Relaxed point defects in NbGa3 (I4/mmm)

Each is one defect in a periodic cell, named by the atoms that it adds and removes. Nearby atoms may have rearranged, and its site needn't be the most stable one. Unless it was free, the lattice is the bulk crystal's, which may come from another functional.

Tl in place of one Ga atom (Ga47Nb16Tl), relaxed in r2SCAN:
64
Lattice="7.582 7.582 0 0 -7.582 8.7212 15.164 -15.164 17.4425" pbc="T T T"
Ga 1.958 -0.056 2.184
Ga 5.692 3.792 2.182
Ga 7.585 3.798 4.342
Ga 3.785 -3.786 4.376
Nb 1.901 -1.89 4.357
Ga 3.804 0 4.373
Nb 5.693 1.898 4.359
Nb 9.477 1.898 4.359
Ga 3.793 -5.684 6.544
Ga 3.795 -1.893 6.542
Ga 7.586 -1.895 6.541
Ga 5.694 -0.007 6.529
Ga 9.476 -0.008 6.529
Ga 7.585 1.899 6.517
Ga 5.681 -3.794 6.556
Ga 1.908 -5.684 8.637
Nb 3.791 -7.582 8.729
Nb 7.586 -7.577 8.727
Ga 5.687 -5.685 8.74
Ga 9.486 -5.685 8.743
Nb 7.586 -3.793 8.727
Nb 11.381 -3.787 8.728
Ga 5.688 -1.904 8.706
Ga 9.484 -1.903 8.707
Nb 7.586 -0.033 8.671
Ga 3.795 -9.476 10.903
Ga 5.692 -7.579 10.903
Ga 9.48 -7.578 10.903
Ga 7.586 -5.685 10.903
Ga 11.393 -5.684 10.907
Ga 9.48 -3.79 10.903
Ga 13.215 -3.73 10.901
Ga 15.169 -1.907 10.901
Ga 11.386 -11.368 13.093
Nb 5.687 -9.479 13.078
Nb 9.483 -9.478 13.078
Ga 7.585 -7.584 13.065
Ga 11.366 -7.583 13.098
Nb 13.237 -5.684 13.136
Nb 17.097 -5.684 13.138
Ga 7.586 -11.362 13.167
Ga 15.168 -7.588 13.167
Ga 13.275 -11.361 15.25
Ga 7.588 -13.266 15.289
Ga 11.378 -13.266 15.265
Ga 9.492 -11.376 15.277
Ga 11.378 -9.475 15.263
Ga 15.168 -9.474 15.262
Ga 13.263 -7.575 15.277
Ga 17.074 -7.576 15.278
Ga 13.265 -13.266 17.361
Nb 15.168 -11.336 17.391
Ga 13.269 -9.465 17.429
Ga 17.066 -9.466 17.431
Nb 11.381 -15.164 17.45
Nb 18.955 -11.369 17.45
Ga 11.378 -17.056 19.624
Ga 15.169 -17.041 19.621
Ga 13.215 -15.22 19.624
Tl 15.168 -13.266 19.625
Ga 18.946 -13.266 19.626
Ga 17.121 -11.313 19.625
Nb 13.269 -17.053 21.799
Ga 17.059 -18.942 23.971
